Relaxed crystal structures

CsBaNbSe4 (P21/m), relaxed in r2SCAN+rVV10:
{"group": "P2_1/m", "cell": {"a": 7.038, "b": 7.274, "c": 10.139, "beta": 110.01}, "sites": [["Cs", "2e", 0.179, 0.25, 0.4148], ["Ba", "2e", 0.2822, 0.25, 0.968], ["Nb", "2e", 0.6794, 0.25, 0.7971], ["Se", "2e", 0.8618, 0.25, 0.0463], ["Se", "2e", 0.9034, 0.25, 0.6657], ["Se", "4f", 0.4596, 0.5109, 0.7454]]}

BaTm2Se4 (Pnma), relaxed in r2SCAN+rVV10:
{"group": "Pnma", "cell": {"a": 12.638, "b": 4.119, "c": 14.912}, "sites": [["Ba", "4c", 0.2402, 0.25, 0.1654], ["Tm", "4c", 0.0628, 0.25, 0.3914], ["Tm", "4c", 0.0795, 0.25, 0.9007], ["Se", "4c", 0.0854, 0.25, 0.5763], ["Se", "4c", 0.2942, 0.25, 0.841], ["Se", "4c", 0.3755, 0.25, 0.525], ["Se", "4c", 0.4752, 0.25, 0.2833]]}

Ba3InSe4Cl (I4/mcm), relaxed in r2SCAN+rVV10:
{"group": "I4/mcm", "cell": {"a": 8.527, "c": 15.142}, "sites": [["Ba", "4a", 0, 0, 0.25], ["Ba", "8h", 0.1527, 0.6527, 0], ["In", "4b", 0, 0.5, 0.25], ["Se", "16l", 0.1627, 0.6627, 0.3575], ["Cl", "4c", 0, 0, 0]]}
